Relaxed structures from a DFT study of BuSH adsorbed on TiN(111), with a full layer of NH in the places of the next N

They can include metastable forms and reference structures, such as a clean host or a free molecule. Learned potentials proposed many of the starting structures, and made any amorphous part.

A slab (C4H22N48O12STi48), relaxed in r2SCAN+rVV10 with the first 48 atoms held:
135
Lattice="10.3475 0 0 -5.1737 8.9612 0 0 0 31" pbc="T T F"
O 1.725 0 5
O 6.898 0 5
O -0.862 1.494 5
O 4.311 1.494 5
O 1.725 2.987 5
O 6.898 2.987 5
O -0.862 4.481 5
O 4.311 4.481 5
O -3.449 5.974 5
O 1.725 5.974 5
O -0.862 7.468 5
O 4.311 7.468 5
Ti 3.449 0 5.95
Ti 8.623 0 5.95
Ti 0.862 1.494 5.95
Ti 6.036 1.494 5.95
Ti -1.725 2.987 5.95
Ti 3.449 2.987 5.95
Ti 0.862 4.481 5.95
Ti 6.036 4.481 5.95
Ti -1.725 5.974 5.95
Ti 3.449 5.974 5.95
Ti -4.311 7.468 5.95
Ti 0.862 7.468 5.95
N 0 0 7.17
N 5.174 0 7.17
N 2.587 1.494 7.17
N 7.761 1.494 7.17
N 0 2.987 7.17
N 5.174 2.987 7.17
N -2.587 4.481 7.17
N 2.587 4.481 7.17
N 0 5.974 7.17
N 5.174 5.974 7.17
N -2.587 7.468 7.17
N 2.587 7.468 7.17
Ti 1.725 0 8.389
Ti 6.898 0 8.389
Ti -0.862 1.494 8.389
Ti 4.311 1.494 8.389
Ti 1.725 2.987 8.389
Ti 6.898 2.987 8.389
Ti -0.862 4.481 8.389
Ti 4.311 4.481 8.389
Ti -3.449 5.974 8.389
Ti 1.725 5.974 8.389
Ti -0.862 7.468 8.389
Ti 4.311 7.468 8.389
N 3.45 0.001 9.61
N 8.623 0 9.612
N 0.862 1.494 9.611
N 6.037 1.493 9.611
N -1.724 2.987 9.611
N 3.449 2.987 9.61
N 0.863 4.481 9.611
N 6.036 4.481 9.609
N -1.724 5.974 9.609
N 3.449 5.975 9.611
N -4.312 7.468 9.611
N 0.863 7.468 9.611
Ti 0 0.003 10.84
Ti 5.173 0.002 10.834
Ti 2.589 1.493 10.833
Ti 7.763 1.494 10.84
Ti 0 2.986 10.838
Ti 5.173 2.99 10.832
Ti -2.587 4.485 10.831
Ti 2.586 4.481 10.835
Ti -0.001 5.974 10.832
Ti 5.175 5.973 10.834
Ti -2.583 7.469 10.83
Ti 2.588 7.468 10.841
N 1.727 0.002 12.049
N 6.898 2.989 12.047
N -0.863 4.482 12.049
N -3.447 5.973 12.048
N 6.9 0 12.055
N -0.862 1.492 12.06
N 4.31 1.494 12.05
N 1.725 2.987 12.051
N 4.312 4.481 12.052
N 1.725 5.975 12.051
N -0.863 7.468 12.051
N 4.309 7.469 12.054
Ti 3.442 0.002 13.285
Ti 8.627 0.009 13.311
Ti 0.863 1.505 13.29
Ti 6.032 1.492 13.277
Ti -1.72 2.993 13.28
Ti 3.451 2.99 13.284
Ti 0.868 4.493 13.278
Ti 6.042 4.475 13.284
Ti -1.725 5.976 13.284
Ti 3.458 5.976 13.29
Ti -4.308 7.466 13.265
Ti 0.861 7.473 13.283
N 5.171 0 14.355
N 2.586 1.494 14.361
N 7.752 1.498 14.353
N 0.001 2.994 14.356
N 5.176 2.985 14.357
N -2.587 4.479 14.359
N 2.586 4.483 14.354
N 0.001 5.975 14.357
N 5.178 5.975 14.351
N -2.592 7.468 14.356
N 2.586 7.467 14.352
N -5.168 8.96 14.358
H 2.584 1.488 15.376
H 7.681 1.594 15.361
H 5.174 2.962 15.371
H 0.014 3.063 15.368
H 2.567 4.45 15.367
H 7.764 4.453 15.374
H -0.025 5.963 15.371
H 5.238 5.957 15.363
H -2.593 7.45 15.37
H 2.56 7.424 15.363
H -5.033 8.864 15.359
H -0.032 8.959 15.37
H 9.452 1.24 16.356
H 4.265 7.45 16.748
H 4.164 4.866 16.867
H 2.185 8.837 16.954
H 2.082 6.26 17.066
S 9.119 1.354 17.658
C 3.728 7.505 17.702
C 3.638 4.974 17.82
C 2.932 8.801 17.752
H 2.99 4.102 17.939
C 2.841 6.272 17.859
H 4.488 7.519 18.49
H 4.384 4.946 18.617
H 2.397 8.886 18.701
H 2.291 6.341 18.804

A slab (C4H22N48O12STi48), relaxed in r2SCAN+rVV10 with the first 48 atoms held:
135
Lattice="10.3475 0 0 -5.1737 8.9612 0 0 0 31" pbc="T T F"
O 1.725 0 5
O 6.898 0 5
O -0.862 1.494 5
O 4.311 1.494 5
O 1.725 2.987 5
O 6.898 2.987 5
O -0.862 4.481 5
O 4.311 4.481 5
O -3.449 5.974 5
O 1.725 5.974 5
O -0.862 7.468 5
O 4.311 7.468 5
Ti 3.449 0 5.95
Ti 8.623 0 5.95
Ti 0.862 1.494 5.95
Ti 6.036 1.494 5.95
Ti -1.725 2.987 5.95
Ti 3.449 2.987 5.95
Ti 0.862 4.481 5.95
Ti 6.036 4.481 5.95
Ti -1.725 5.974 5.95
Ti 3.449 5.974 5.95
Ti -4.311 7.468 5.95
Ti 0.862 7.468 5.95
N 0 0 7.17
N 5.174 0 7.17
N 2.587 1.494 7.17
N 7.761 1.494 7.17
N 0 2.987 7.17
N 5.174 2.987 7.17
N -2.587 4.481 7.17
N 2.587 4.481 7.17
N 0 5.974 7.17
N 5.174 5.974 7.17
N -2.587 7.468 7.17
N 2.587 7.468 7.17
Ti 1.725 0 8.389
Ti 6.898 0 8.389
Ti -0.862 1.494 8.389
Ti 4.311 1.494 8.389
Ti 1.725 2.987 8.389
Ti 6.898 2.987 8.389
Ti -0.862 4.481 8.389
Ti 4.311 4.481 8.389
Ti -3.449 5.974 8.389
Ti 1.725 5.974 8.389
Ti -0.862 7.468 8.389
Ti 4.311 7.468 8.389
N 3.45 0.001 9.61
N 8.623 0 9.611
N 0.862 1.494 9.61
N 6.036 1.494 9.612
N -1.725 2.987 9.611
N 3.45 2.988 9.611
N 0.863 4.481 9.609
N 6.036 4.48 9.612
N -1.725 5.974 9.61
N 3.45 5.974 9.611
N -4.312 7.467 9.611
N 0.863 7.469 9.61
Ti 0 0.001 10.833
Ti 2.586 1.492 10.832
Ti 7.761 1.496 10.838
Ti 0.003 2.988 10.831
Ti 5.175 2.989 10.841
Ti -2.587 4.479 10.838
Ti 2.586 4.481 10.834
Ti 0.003 5.976 10.83
Ti 5.173 5.976 10.839
Ti -2.585 7.47 10.832
Ti 2.587 7.47 10.834
Ti -0.001 8.959 10.834
N 4.312 1.492 12.05
N 1.724 2.987 12.048
N -0.86 4.48 12.046
N -0.86 7.47 12.049
N 1.726 0.001 12.05
N -0.861 1.494 12.05
N 6.899 2.989 12.06
N 4.314 4.481 12.056
N 1.725 5.975 12.051
N 6.897 5.973 12.051
N 4.312 7.468 12.052
N 1.725 8.96 12.052
Ti 3.453 0.011 13.286
Ti 0.861 1.501 13.281
Ti 6.045 1.492 13.286
Ti -1.724 2.988 13.289
Ti 3.444 2.994 13.277
Ti 0.855 4.486 13.28
Ti 6.043 4.481 13.308
Ti -1.721 5.987 13.266
Ti 3.451 5.973 13.286
Ti -4.303 7.475 13.283
Ti 0.865 7.469 13.287
Ti 3.457 8.955 13.281
N 0.001 0 14.357
N 5.175 0.002 14.36
N 2.588 1.498 14.357
N 7.765 1.49 14.358
N -0.001 2.99 14.356
N 5.17 2.982 14.352
N -2.581 4.487 14.351
N 2.585 4.48 14.355
N -0.003 5.974 14.355
N 5.177 5.977 14.352
N -2.584 7.469 14.354
N 2.589 7.466 14.358
H -0.001 0.016 15.372
H 7.812 1.427 15.37
H 2.561 1.487 15.371
H 5.071 2.886 15.355
H -0.011 2.985 15.371
H 2.523 4.472 15.367
H -2.448 4.572 15.353
H -0.034 5.941 15.369
H 5.169 6.008 15.363
H -2.569 7.463 15.369
H 2.576 7.453 15.372
H -0.004 8.936 15.374
H 6.711 3.137 16.52
H 4.451 4.384 16.63
H 6.62 5.558 17.036
H 4.376 6.85 17.145
C 6.891 3.491 17.54
C 4.703 4.755 17.63
S -1.638 3.529 17.661
H 2.936 6.018 17.732
C 6.222 4.838 17.761
C 4.019 6.098 17.856
H 6.506 2.737 18.23
H 4.315 4.019 18.343
H 6.486 5.221 18.755
H -1.571 3.924 18.944
H 4.215 6.478 18.861

A slab (C4H22N48O12STi48), relaxed in r2SCAN+rVV10 with the first 48 atoms held:
135
Lattice="10.3475 0 0 -5.1737 8.9612 0 0 0 31" pbc="T T F"
O 1.725 0 5
O 6.898 0 5
O -0.862 1.494 5
O 4.311 1.494 5
O 1.725 2.987 5
O 6.898 2.987 5
O -0.862 4.481 5
O 4.311 4.481 5
O -3.449 5.974 5
O 1.725 5.974 5
O -0.862 7.468 5
O 4.311 7.468 5
Ti 3.449 0 5.95
Ti 8.623 0 5.95
Ti 0.862 1.494 5.95
Ti 6.036 1.494 5.95
Ti -1.725 2.987 5.95
Ti 3.449 2.987 5.95
Ti 0.862 4.481 5.95
Ti 6.036 4.481 5.95
Ti -1.725 5.974 5.95
Ti 3.449 5.974 5.95
Ti -4.311 7.468 5.95
Ti 0.862 7.468 5.95
N 0 0 7.17
N 5.174 0 7.17
N 2.587 1.494 7.17
N 7.761 1.494 7.17
N 0 2.987 7.17
N 5.174 2.987 7.17
N -2.587 4.481 7.17
N 2.587 4.481 7.17
N 0 5.974 7.17
N 5.174 5.974 7.17
N -2.587 7.468 7.17
N 2.587 7.468 7.17
Ti 1.725 0 8.389
Ti 6.898 0 8.389
Ti -0.862 1.494 8.389
Ti 4.311 1.494 8.389
Ti 1.725 2.987 8.389
Ti 6.898 2.987 8.389
Ti -0.862 4.481 8.389
Ti 4.311 4.481 8.389
Ti -3.449 5.974 8.389
Ti 1.725 5.974 8.389
Ti -0.862 7.468 8.389
Ti 4.311 7.468 8.389
N 3.449 0 9.612
N 8.623 0 9.61
N 0.863 1.493 9.612
N 6.035 1.494 9.61
N -1.725 2.988 9.609
N 3.449 2.987 9.611
N 0.863 4.481 9.61
N 6.036 4.482 9.611
N -1.725 5.975 9.611
N 3.45 5.974 9.611
N -4.311 7.468 9.612
N 0.862 7.468 9.61
Ti 5.176 0.001 10.834
Ti 2.587 1.494 10.841
Ti 7.761 1.496 10.831
Ti -0.001 2.991 10.833
Ti 5.175 2.988 10.834
Ti -2.587 4.48 10.832
Ti 2.586 4.481 10.836
Ti 0.001 5.976 10.832
Ti 5.174 5.976 10.837
Ti -2.589 7.469 10.839
Ti 2.587 7.469 10.834
Ti -5.173 8.96 10.838
N 6.897 0 12.049
N -0.864 1.495 12.047
N 6.898 2.988 12.05
N -0.861 4.481 12.049
N -0.861 7.469 12.049
N 4.312 1.494 12.052
N 1.724 2.989 12.052
N 4.312 4.481 12.05
N -3.451 5.976 12.053
N 1.724 5.975 12.051
N 4.314 7.468 12.054
N -3.45 8.959 12.059
Ti 3.452 0.002 13.29
Ti 8.616 0.004 13.272
Ti 0.865 1.499 13.282
Ti 6.035 1.497 13.283
Ti 3.456 2.997 13.285
Ti 8.621 2.987 13.282
Ti 0.867 4.481 13.289
Ti 6.042 4.488 13.281
Ti -1.72 5.971 13.273
Ti 3.453 5.984 13.281
Ti -4.308 7.477 13.309
Ti 0.862 7.467 13.286
N 2.59 1.498 14.345
N -0.005 0.007 14.36
N 5.173 -0.001 14.359
N 7.762 1.493 14.355
N -0.002 2.984 14.355
N 5.175 2.99 14.357
N -2.585 4.481 14.354
N 2.592 4.483 14.354
N -0.001 5.972 14.357
N 5.175 5.975 14.364
N -2.578 7.466 14.355
N 2.586 7.47 14.354
H 10.206 0.081 15.362
H 2.584 1.508 15.357
H 7.747 1.486 15.37
H -0.061 2.983 15.368
H 5.19 2.985 15.372
H -2.592 4.489 15.368
H 2.594 4.499 15.368
H 5.146 5.901 15.376
H -0.018 5.971 15.372
H -2.51 7.365 15.363
H 2.587 7.463 15.369
H 0.02 8.946 15.374
H -4.25 7.75 16.416
H 0.903 1.534 16.784
H 0.976 4.127 16.878
H 3.013 0.173 16.99
H 3.076 2.75 17.031
C 1.46 1.501 17.729
S -3.908 7.65 17.717
C 2.267 0.212 17.789
C 2.341 2.743 17.846
C 1.533 4.035 17.815
H 2.178 4.913 17.904
H 0.714 1.496 18.53
H 0.812 4.067 18.635
H 2.806 0.142 18.736
H 2.917 2.691 18.776

A slab (C4H22N48O12STi48), relaxed in r2SCAN+rVV10 with the first 48 atoms held:
135
Lattice="10.3475 0 0 -5.1737 8.9612 0 0 0 31" pbc="T T F"
O 1.725 0 5
O 6.898 0 5
O -0.862 1.494 5
O 4.311 1.494 5
O 1.725 2.987 5
O 6.898 2.987 5
O -0.862 4.481 5
O 4.311 4.481 5
O -3.449 5.974 5
O 1.725 5.974 5
O -0.862 7.468 5
O 4.311 7.468 5
Ti 3.449 0 5.95
Ti 8.623 0 5.95
Ti 0.862 1.494 5.95
Ti 6.036 1.494 5.95
Ti -1.725 2.987 5.95
Ti 3.449 2.987 5.95
Ti 0.862 4.481 5.95
Ti 6.036 4.481 5.95
Ti -1.725 5.974 5.95
Ti 3.449 5.974 5.95
Ti -4.311 7.468 5.95
Ti 0.862 7.468 5.95
N 0 0 7.17
N 5.174 0 7.17
N 2.587 1.494 7.17
N 7.761 1.494 7.17
N 0 2.987 7.17
N 5.174 2.987 7.17
N -2.587 4.481 7.17
N 2.587 4.481 7.17
N 0 5.974 7.17
N 5.174 5.974 7.17
N -2.587 7.468 7.17
N 2.587 7.468 7.17
Ti 1.725 0 8.389
Ti 6.898 0 8.389
Ti -0.862 1.494 8.389
Ti 4.311 1.494 8.389
Ti 1.725 2.987 8.389
Ti 6.898 2.987 8.389
Ti -0.862 4.481 8.389
Ti 4.311 4.481 8.389
Ti -3.449 5.974 8.389
Ti 1.725 5.974 8.389
Ti -0.862 7.468 8.389
Ti 4.311 7.468 8.389
N 3.45 0 9.611
N 8.623 0 9.611
N 0.863 1.493 9.61
N 6.036 1.493 9.611
N -1.725 2.988 9.609
N 3.449 2.987 9.61
N 0.863 4.482 9.61
N 6.036 4.481 9.61
N -1.725 5.975 9.611
N 3.449 5.975 9.611
N -4.312 7.468 9.611
N 0.862 7.469 9.612
Ti 0.003 0.001 10.836
Ti 5.174 0.001 10.84
Ti 2.586 1.496 10.833
Ti 7.762 1.496 10.835
Ti 0 2.986 10.829
Ti 5.173 2.99 10.834
Ti 2.587 4.48 10.833
Ti 7.759 4.479 10.832
Ti 0 5.976 10.836
Ti 5.174 5.976 10.835
Ti -2.587 7.468 10.837
Ti 2.587 7.47 10.84
N 4.31 1.496 12.05
N 1.725 2.986 12.049
N 6.898 2.989 12.05
N -0.863 4.48 12.044
N 1.723 0.002 12.052
N -0.862 1.494 12.051
N 4.312 4.481 12.052
N -3.45 5.974 12.052
N 1.723 5.976 12.053
N -0.861 7.468 12.057
N 4.312 7.468 12.052
N 1.723 8.959 12.057
Ti 3.444 0.005 13.281
Ti 8.622 0.006 13.286
Ti 0.862 1.5 13.286
Ti 6.045 1.501 13.279
Ti -1.716 2.996 13.276
Ti 3.457 2.987 13.285
Ti 0.869 4.482 13.273
Ti 6.044 4.485 13.287
Ti -1.726 5.982 13.283
Ti 3.452 5.971 13.282
Ti 0.857 7.467 13.311
Ti 6.029 7.473 13.285
N 5.171 0.007 14.352
N 10.345 0.002 14.359
N 2.588 1.494 14.359
N 7.763 1.497 14.354
N 0 2.993 14.356
N 5.177 2.986 14.358
N -2.582 4.482 14.355
N 2.588 4.479 14.354
N -0.001 5.968 14.353
N 5.173 5.976 14.359
N -2.59 7.469 14.357
N 2.588 7.466 14.352
H 10.337 0.009 15.373
H 5.132 0.1 15.36
H 2.568 1.495 15.373
H 7.787 1.532 15.368
H -0.013 3.017 15.371
H 5.176 2.985 15.373
H -2.529 4.461 15.368
H 2.569 4.452 15.368
H -0.065 5.803 15.354
H 5.167 5.951 15.374
H 2.61 7.437 15.363
H -2.632 7.466 15.37
H -0.572 7.519 16.581
H 1.609 8.884 16.665
H 1.586 6.417 17.06
H 3.806 7.738 17.12
H -2.306 5.827 17.411
C -0.342 7.192 17.598
H 8.976 0.434 17.726
C 1.833 8.477 17.657
S -1.067 5.533 17.844
C 1.165 7.111 17.798
C 3.344 8.411 17.849
H -0.788 7.887 18.312
H 6.572 0.208 18.386
H 1.386 6.693 18.786
H 3.599 8.045 18.846

A slab (C4H22N48O12STi48), relaxed in rev-vdW-DF2 with the first 48 atoms held:
135
Lattice="10.362 0 0 -5.181 8.9737 0 0 0 31.0434" pbc="T T F"
O 1.727 0 5.007
O 6.908 0 5.007
O -0.863 1.496 5.007
O 4.317 1.496 5.007
O 1.727 2.991 5.007
O 6.908 2.991 5.007
O -0.863 4.487 5.007
O 4.317 4.487 5.007
O -3.454 5.982 5.007
O 1.727 5.982 5.007
O -0.863 7.479 5.007
O 4.317 7.479 5.007
Ti 3.454 0 5.958
Ti 8.635 0 5.958
Ti 0.863 1.496 5.958
Ti 6.045 1.496 5.958
Ti -1.727 2.991 5.958
Ti 3.454 2.991 5.958
Ti 0.863 4.487 5.958
Ti 6.045 4.487 5.958
Ti -1.727 5.982 5.958
Ti 3.454 5.982 5.958
Ti -4.317 7.479 5.958
Ti 0.863 7.479 5.958
N 0 0 7.18
N 5.181 0 7.18
N 2.591 1.496 7.18
N 7.772 1.496 7.18
N 0 2.991 7.18
N 5.181 2.991 7.18
N -2.591 4.487 7.18
N 2.591 4.487 7.18
N 0 5.982 7.18
N 5.181 5.982 7.18
N -2.591 7.479 7.18
N 2.591 7.479 7.18
Ti 1.727 0 8.401
Ti 6.908 0 8.401
Ti -0.863 1.496 8.401
Ti 4.317 1.496 8.401
Ti 1.727 2.991 8.401
Ti 6.908 2.991 8.401
Ti -0.863 4.487 8.401
Ti 4.317 4.487 8.401
Ti -3.454 5.982 8.401
Ti 1.727 5.982 8.401
Ti -0.863 7.479 8.401
Ti 4.317 7.479 8.401
N 3.454 0.001 9.623
N 8.636 0.001 9.625
N 0.863 1.496 9.624
N 6.045 1.496 9.624
N -1.727 2.991 9.624
N 3.454 2.992 9.623
N 0.864 4.487 9.623
N 6.045 4.487 9.623
N -1.727 5.983 9.622
N 3.454 5.984 9.624
N -4.318 7.479 9.624
N 0.865 7.479 9.624
Ti 5.18 0.003 10.849
Ti 2.593 1.496 10.849
Ti 5.181 2.994 10.848
Ti -2.591 4.492 10.847
Ti 0 5.983 10.848
Ti 5.183 5.982 10.849
Ti -2.587 7.48 10.847
Ti 0.001 0.003 10.855
Ti 7.774 1.497 10.855
Ti 0.001 2.992 10.853
Ti 2.591 4.488 10.85
Ti 2.592 7.48 10.856
N 1.729 0.003 12.065
N 6.91 0.001 12.071
N -0.863 1.495 12.075
N 4.317 1.496 12.066
N 1.728 2.991 12.067
N 6.907 2.993 12.063
N -0.864 4.489 12.065
N 4.318 4.487 12.068
N -3.452 5.982 12.065
N 1.728 5.984 12.067
N -0.864 7.479 12.067
N 4.316 7.481 12.07
Ti 3.447 0.001 13.3
Ti 8.639 0.009 13.326
Ti 0.864 1.507 13.306
Ti 6.041 1.494 13.293
Ti -1.722 2.998 13.293
Ti 3.455 2.993 13.299
Ti 0.869 4.5 13.293
Ti 6.049 4.481 13.299
Ti -1.728 5.984 13.299
Ti 3.462 5.984 13.304
Ti -4.314 7.476 13.283
Ti 0.861 7.484 13.298
N 0.004 0 14.385
N 5.179 0 14.382
N 2.589 1.497 14.387
N 7.764 1.5 14.377
N 0.002 2.999 14.381
N 5.183 2.99 14.383
N -2.59 4.485 14.385
N 2.59 4.489 14.38
N 0.001 5.984 14.383
N 5.184 5.983 14.377
N -2.595 7.479 14.382
N 2.591 7.477 14.377
H 5.151 -0.001 15.405
H 2.591 1.491 15.411
H 7.705 1.6 15.395
H 5.182 2.971 15.407
H 0.013 3.064 15.403
H 2.578 4.457 15.402
H 7.774 4.462 15.409
H -0.023 5.975 15.407
H 5.232 5.968 15.399
H 2.564 7.436 15.397
H -2.595 7.462 15.406
H -5.051 8.887 15.397
H 9.472 1.257 16.469
H 4.263 7.507 16.869
H 4.194 4.908 17.004
H 2.142 8.869 17.024
H 2.078 6.285 17.15
S 9.062 1.412 17.756
C 3.699 7.563 17.817
C 2.882 8.851 17.841
C 3.642 5.02 17.951
C 2.826 6.312 17.965
H 2.998 4.136 18.069
H 4.448 7.593 18.627
H 4.379 5.008 18.769
H 2.325 8.939 18.787
H 2.251 6.379 18.904

A slab (C4H22N48O12STi48), relaxed in vdW-DF2 with the first 48 atoms held:
135
Lattice="10.6041 0 0 -5.3021 9.1834 0 0 0 31.7688" pbc="T T F"
O 1.768 0 5.124
O 7.069 0 5.124
O -0.883 1.531 5.124
O 4.418 1.531 5.124
O 1.768 3.061 5.124
O 7.069 3.061 5.124
O -0.883 4.592 5.124
O 4.418 4.592 5.124
O -3.535 6.122 5.124
O 1.768 6.122 5.124
O -0.883 7.653 5.124
O 4.418 7.653 5.124
Ti 3.534 0 6.098
Ti 8.837 0 6.098
Ti 0.883 1.531 6.098
Ti 6.186 1.531 6.098
Ti -1.768 3.061 6.098
Ti 3.534 3.061 6.098
Ti 0.883 4.592 6.098
Ti 6.186 4.592 6.098
Ti -1.768 6.122 6.098
Ti 3.534 6.122 6.098
Ti -4.418 7.653 6.098
Ti 0.883 7.653 6.098
N 0 0 7.348
N 5.302 0 7.348
N 2.651 1.531 7.348
N 7.953 1.531 7.348
N 0 3.061 7.348
N 5.302 3.061 7.348
N -2.651 4.592 7.348
N 2.651 4.592 7.348
N 0 6.122 7.348
N 5.302 6.122 7.348
N -2.651 7.653 7.348
N 2.651 7.653 7.348
Ti 1.768 0 8.597
Ti 7.069 0 8.597
Ti -0.883 1.531 8.597
Ti 4.418 1.531 8.597
Ti 1.768 3.061 8.597
Ti 7.069 3.061 8.597
Ti -0.883 4.592 8.597
Ti 4.418 4.592 8.597
Ti -3.535 6.122 8.597
Ti 1.768 6.122 8.597
Ti -0.883 7.653 8.597
Ti 4.418 7.653 8.597
N 3.535 0.001 9.847
N 8.837 0.001 9.848
N 0.883 1.531 9.848
N 6.186 1.531 9.847
N -1.767 3.061 9.848
N 3.535 3.061 9.847
N 0.884 4.592 9.847
N 6.186 4.592 9.847
N -1.767 6.123 9.846
N 3.535 6.123 9.848
N -4.419 7.654 9.848
N 0.884 7.654 9.848
Ti 0.001 0.003 11.106
Ti 5.301 0.003 11.102
Ti 2.652 1.53 11.102
Ti 7.954 1.531 11.105
Ti 0.001 3.061 11.104
Ti 5.302 3.064 11.101
Ti -2.652 4.596 11.1
Ti 2.65 4.592 11.103
Ti -0.001 6.122 11.102
Ti 5.304 6.122 11.101
Ti -2.647 7.654 11.101
Ti 2.652 7.654 11.107
N 1.769 0.001 12.345
N 7.07 0.001 12.348
N 4.418 1.531 12.346
N 1.767 3.06 12.346
N 7.068 3.063 12.343
N -0.884 4.593 12.344
N 4.419 4.592 12.346
N -3.534 6.122 12.345
N 1.767 6.122 12.345
N -0.885 7.653 12.346
N 4.418 7.654 12.347
N -0.883 1.53 12.35
Ti 3.529 0.001 13.616
Ti 8.839 0.009 13.63
Ti 0.884 1.54 13.62
Ti 6.185 1.529 13.612
Ti -1.764 3.067 13.607
Ti 3.537 3.062 13.612
Ti 0.888 4.601 13.613
Ti 6.189 4.588 13.617
Ti -1.769 6.124 13.616
Ti 3.541 6.123 13.616
Ti -4.417 7.652 13.602
Ti 0.882 7.657 13.612
N 5.3 -0.001 14.695
N 2.65 1.531 14.699
N 7.948 1.534 14.69
N 0 3.066 14.696
N 5.303 3.059 14.696
N 2.65 4.593 14.691
N 7.953 4.59 14.697
N 0 6.123 14.697
N 5.303 6.122 14.693
N -2.654 7.653 14.695
N 2.651 7.652 14.687
N -5.301 9.182 14.697
H 5.281 0 15.715
H 2.653 1.528 15.719
H 7.921 1.604 15.707
H 5.304 3.049 15.716
H -0.005 3.093 15.715
H 2.644 4.563 15.709
H 7.954 4.571 15.716
H -0.017 6.116 15.716
H 5.329 6.114 15.712
H -2.659 7.644 15.715
H 2.636 7.627 15.702
H -5.234 9.132 15.713
H 9.667 1.189 17.122
H 4.234 7.646 17.42
H 2.105 9.016 17.412
H 4.159 5.04 17.454
H 2.028 6.415 17.451
S 9.079 1.351 18.328
H 2.861 4.229 18.338
C 3.513 5.106 18.336
C 2.692 6.411 18.324
C 3.584 7.674 18.303
C 2.76 8.973 18.285
H 4.151 5.051 19.222
H 2.043 6.442 19.207
H 4.242 7.677 19.178
H 2.132 9.045 19.175
